Relaxed structures: P6/mmm YGa2(11-20) on P63mc PbI2(0001) [4H polytype]

2 cells of YGa2(11-20) on 3 of PbI2(0001), with [1-101] along [1-100]; the film is strained by −3.7% and −5.0% in the plane and +2.8% along its normal. The learned potential PET-MAD placed the film on the substrate, for up to three pairs of terminations. DFT then relaxed up to 6 Å on each side of the interface, with the rest of the substrate held and the rest of the film rigid, and the same atoms of each slab alone.

The interface (24 Ga, 24 I, 12 Pb and 12 Y atoms), relaxed in r2SCAN+rVV10:
72
Lattice="0 7.915 0 -6.8545 -3.9575 0 0 0 53.76" pbc="T T F"
I -4.572 2.634 7.307
I -0.002 2.634 7.307
I -2.287 6.591 7.307
Pb -2.286 1.314 9.192
Pb -4.57 5.272 9.192
Pb -0.001 5.272 9.192
I -4.574 -0.005 11.069
I -2.289 3.953 11.069
I -0.004 7.91 11.069
I -4.57 -2.638 14.398
I -2.285 1.319 14.398
I 0 5.277 14.398
Pb -2.285 -1.319 16.28
Pb -4.57 2.638 16.28
Pb 0 2.638 16.28
I -4.57 0 18.161
I 0 0 18.161
I -2.285 3.958 18.161
I -2.285 -1.319 21.459
I -4.57 2.638 21.459
I 0 2.638 21.459
Pb -4.57 -2.638 23.341
Pb -2.285 1.319 23.341
Pb 0 5.277 23.341
I -4.57 0 25.222
I 0 0 25.222
I -2.285 3.958 25.222
I -4.614 -2.597 28.473
I -2.279 1.325 28.477
I -0.007 5.242 28.472
Pb -2.309 -1.308 30.349
Pb -4.576 2.627 30.338
Pb -6.822 -1.288 30.36
I -4.556 0.018 32.153
I -6.851 3.922 32.28
I -2.336 3.978 32.286
Ga -5.203 -1.742 35.335
Ga -4.018 1.757 35.337
Ga -2.74 -0.36 35.367
Ga -6.48 0.373 35.358
Y -6.464 3.297 35.483
Y -2.757 4.63 35.48
Ga -5.202 -2.916 37.615
Ga -1.715 -0.905 37.62
Ga -4.019 2.933 37.617
Ga -0.645 4.88 37.615
Y -1.183 1.988 37.689
Y -4.609 0.009 37.903
Ga -5.744 -2.016 39.827
Ga -2.33 -0.035 39.824
Ga -3.474 2.033 39.828
Y -6.326 2.977 39.822
Ga -0.034 4.009 39.823
Y -2.892 4.954 39.821
Ga -5.193 -2.925 41.977
Ga -1.766 -0.946 41.977
Y -4.609 0.007 41.986
Y -1.181 1.986 41.986
Ga -4.025 2.946 41.976
Ga -0.598 4.925 41.976
Y -6.323 2.975 44.126
Y -2.896 4.954 44.126
Ga -5.727 -2.025 44.165
Ga -2.3 -0.046 44.165
Ga -3.495 2.039 44.161
Ga -0.068 4.018 44.161
Y -4.606 0.008 46.187
Y -1.178 1.987 46.187
Ga -5.214 -2.893 46.48
Ga -1.787 -0.914 46.48
Ga -3.999 2.911 46.479
Ga -0.572 4.889 46.479

The strained slab of P6/mmm YGa2(11-20) alone (24 Ga and 12 Y atoms), relaxed in r2SCAN+rVV10:
36
Lattice="0 7.915 0 -6.8545 -3.9575 0 0 0 25.6" pbc="T T F"
Ga -6.168 -2.34 7.238
Ga -1.778 0.24 7.213
Ga -3.049 2.351 7.238
Ga -0.585 3.729 7.213
Y -6.193 2.66 7.448
Y -3.025 5.266 7.448
Ga -5.158 -2.89 9.519
Ga -1.759 -0.929 9.524
Ga -4.059 2.902 9.519
Ga -0.604 4.897 9.524
Y -4.609 0.006 9.612
Y -1.181 1.984 9.812
Ga -5.753 -2.016 11.733
Ga -2.315 -0.039 11.738
Ga -3.465 2.027 11.733
Y -6.319 2.973 11.733
Ga -0.048 4.008 11.739
Y -2.898 4.954 11.733
Ga -5.192 -2.928 13.888
Ga -1.765 -0.949 13.888
Y -4.608 0.004 13.897
Y -1.181 1.983 13.897
Ga -4.024 2.943 13.888
Ga -0.597 4.922 13.888
Y -6.323 2.972 16.037
Y -2.895 4.951 16.037
Ga -5.726 -2.028 16.076
Ga -2.299 -0.049 16.076
Ga -3.495 2.036 16.072
Ga -0.067 4.015 16.072
Y -4.605 0.005 18.099
Y -1.178 1.984 18.099
Ga -5.214 -2.896 18.392
Ga -1.787 -0.917 18.392
Ga -3.998 2.908 18.39
Ga -0.571 4.887 18.39
